Relaxed structures from a DFT study of SiFI3 adsorbed on Co/Si-terminated CoSi(100)

They can include metastable forms and reference structures, such as a clean host or a free molecule. Learned potentials proposed many of the starting structures, and made any amorphous part.

A slab (Co48FI3Si49), relaxed in rev-vdW-DF2 with the first 48 atoms held:
101
Lattice="12.4992 0 0 -3.1248 9.3744 0 0 0 25" pbc="T T F"
Co 0 2.219 6
Co 6.25 2.219 6
Co 3.125 5.344 6
Co 9.374 5.344 6
Co 0 8.469 6
Co 6.25 8.469 6
Si 0.983 0 6.055
Si 7.232 0 6.055
Si 4.107 3.125 6.055
Si 10.357 3.125 6.055
Si 0.983 6.25 6.055
Si 7.232 6.25 6.055
Si 4.687 0.58 6.874
Si 10.937 0.58 6.874
Co 2.468 1.562 6.929
Co 8.718 1.562 6.929
Si 1.562 3.704 6.874
Si 7.812 3.704 6.874
Co -0.657 4.687 6.929
Co 5.593 4.687 6.929
Si -1.562 6.829 6.874
Si 4.687 6.829 6.874
Co 2.468 7.812 6.929
Co 8.718 7.812 6.929
Co 4.687 2.468 8.21
Co 10.937 2.468 8.21
Co 1.562 5.593 8.21
Co 7.812 5.593 8.21
Co -1.562 8.718 8.21
Co 4.687 8.718 8.21
Si 0.58 1.562 8.264
Si 6.829 1.562 8.264
Si 3.704 4.687 8.264
Si 9.954 4.687 8.264
Si 0.58 7.812 8.264
Si 6.829 7.812 8.264
Co 5.344 0 9.139
Co 11.594 0 9.139
Si 3.125 0.983 9.084
Si 9.374 0.983 9.084
Co 2.219 3.125 9.139
Co 8.469 3.125 9.139
Si 0 4.107 9.084
Si 6.25 4.107 9.084
Co -0.906 6.25 9.139
Co 5.344 6.25 9.139
Si 3.125 7.232 9.084
Si 9.374 7.232 9.084
Co 0.011 2.221 10.43
Co 6.27 2.22 10.423
Co 3.15 5.339 10.409
Co 9.392 5.34 10.421
Co 0.012 8.482 10.428
Co 6.256 8.46 10.431
Si 0.984 0.008 10.492
Si 4.119 3.122 10.482
Si 10.359 3.119 10.5
Si 7.234 6.246 10.488
Si 0.989 6.259 10.461
Si 4.105 9.359 10.502
Si 4.703 0.571 11.306
Si 10.942 0.561 11.306
Co 8.736 1.52 11.314
Co 2.474 1.568 11.349
Si 1.58 3.686 11.304
Si 7.835 3.684 11.3
Co -0.659 4.687 11.321
Co 5.622 4.668 11.321
Si -1.549 6.821 11.32
Si 4.694 6.803 11.335
Co 2.479 7.781 11.315
Co 8.729 7.781 11.304
Co 1.602 5.593 12.529
Co 4.74 2.487 12.595
Co 10.986 2.473 12.628
Co 7.881 5.606 12.602
Co -1.535 8.735 12.599
Co 4.696 8.698 12.624
Si 3.707 4.663 12.763
Si 0.595 7.789 12.797
Si 6.826 7.758 12.841
Si 0.611 1.522 12.863
Si 6.862 1.521 12.868
Si 9.993 4.664 12.861
Co 8.476 3.057 13.401
Si 0.091 4.053 13.415
Co 2.188 9.331 13.412
Co 8.447 9.3 13.416
Si 3.22 0.932 13.479
Si 9.455 0.903 13.466
Co 2.218 3.058 13.532
Si 6.374 4.028 13.455
Co -0.866 6.146 13.51
Co 5.351 6.1 13.492
Si 9.463 7.19 13.452
Si 3.145 7.164 13.588
Si 2.484 6.307 15.847
I 2.481 3.631 16.031
I 5.421 6.218 16.017
I -0.261 6.546 15.96
F 2.537 6.857 17.372

A slab (Co48FI3Si49), relaxed in rev-vdW-DF2 with the first 48 atoms held:
101
Lattice="12.4992 0 0 -3.1248 9.3744 0 0 0 25" pbc="T T F"
Co 0 2.219 6
Co 6.25 2.219 6
Co 3.125 5.344 6
Co 9.374 5.344 6
Co 0 8.469 6
Co 6.25 8.469 6
Si 0.983 0 6.055
Si 7.232 0 6.055
Si 4.107 3.125 6.055
Si 10.357 3.125 6.055
Si 0.983 6.25 6.055
Si 7.232 6.25 6.055
Si 4.687 0.58 6.874
Si 10.937 0.58 6.874
Co 2.468 1.562 6.929
Co 8.718 1.562 6.929
Si 1.562 3.704 6.874
Si 7.812 3.704 6.874
Co -0.657 4.687 6.929
Co 5.593 4.687 6.929
Si -1.562 6.829 6.874
Si 4.687 6.829 6.874
Co 2.468 7.812 6.929
Co 8.718 7.812 6.929
Co 4.687 2.468 8.21
Co 10.937 2.468 8.21
Co 1.562 5.593 8.21
Co 7.812 5.593 8.21
Co -1.562 8.718 8.21
Co 4.687 8.718 8.21
Si 0.58 1.562 8.264
Si 6.829 1.562 8.264
Si 3.704 4.687 8.264
Si 9.954 4.687 8.264
Si 0.58 7.812 8.264
Si 6.829 7.812 8.264
Co 5.344 0 9.139
Co 11.594 0 9.139
Si 3.125 0.983 9.084
Si 9.374 0.983 9.084
Co 2.219 3.125 9.139
Co 8.469 3.125 9.139
Si 0 4.107 9.084
Si 6.25 4.107 9.084
Co -0.906 6.25 9.139
Co 5.344 6.25 9.139
Si 3.125 7.232 9.084
Si 9.374 7.232 9.084
Co 0.013 2.209 10.427
Co 6.265 2.215 10.425
Co 3.132 5.345 10.428
Co 9.39 5.348 10.427
Co 0.018 8.465 10.422
Co 6.275 8.479 10.416
Si 7.239 0.006 10.481
Si 4.107 3.119 10.482
Si 10.356 3.113 10.491
Si 0.984 6.247 10.5
Si 7.24 6.254 10.482
Si -2.138 9.37 10.489
Si 4.704 0.564 11.325
Si 10.954 0.555 11.333
Co 2.485 1.531 11.307
Si 1.566 3.685 11.308
Si 7.829 3.7 11.317
Co -0.643 4.647 11.305
Co 5.601 4.663 11.29
Si -1.542 6.811 11.301
Si 4.699 6.811 11.287
Co 2.475 7.806 11.334
Co 8.74 7.8 11.333
Co 8.723 1.551 11.354
Co 4.725 2.493 12.598
Co 10.953 2.454 12.6
Co 1.597 5.598 12.624
Co 7.844 5.624 12.598
Co -1.491 8.732 12.603
Co 4.744 8.704 12.564
Si 0.584 1.517 12.837
Si 6.841 1.536 12.798
Si 9.97 4.644 12.834
Si 3.723 4.655 12.845
Si 6.851 7.79 12.821
Si 0.619 7.782 12.86
Co 2.198 3.051 13.421
Si 6.319 4.074 13.425
Co -0.911 6.179 13.402
Co 5.337 6.185 13.401
Si 3.222 0.944 13.46
Co 8.437 3.071 13.495
Si 0.071 4.032 13.466
Si 3.235 7.162 13.451
Si 9.498 7.157 13.465
Co 8.492 9.246 13.507
Co 2.256 9.277 13.515
Si 9.418 0.892 13.555
I 11.618 0.017 16.039
I 6.024 0.171 15.987
Si 8.762 0.697 15.985
I 8.64 3.302 16.078
F 8.77 0.269 17.553
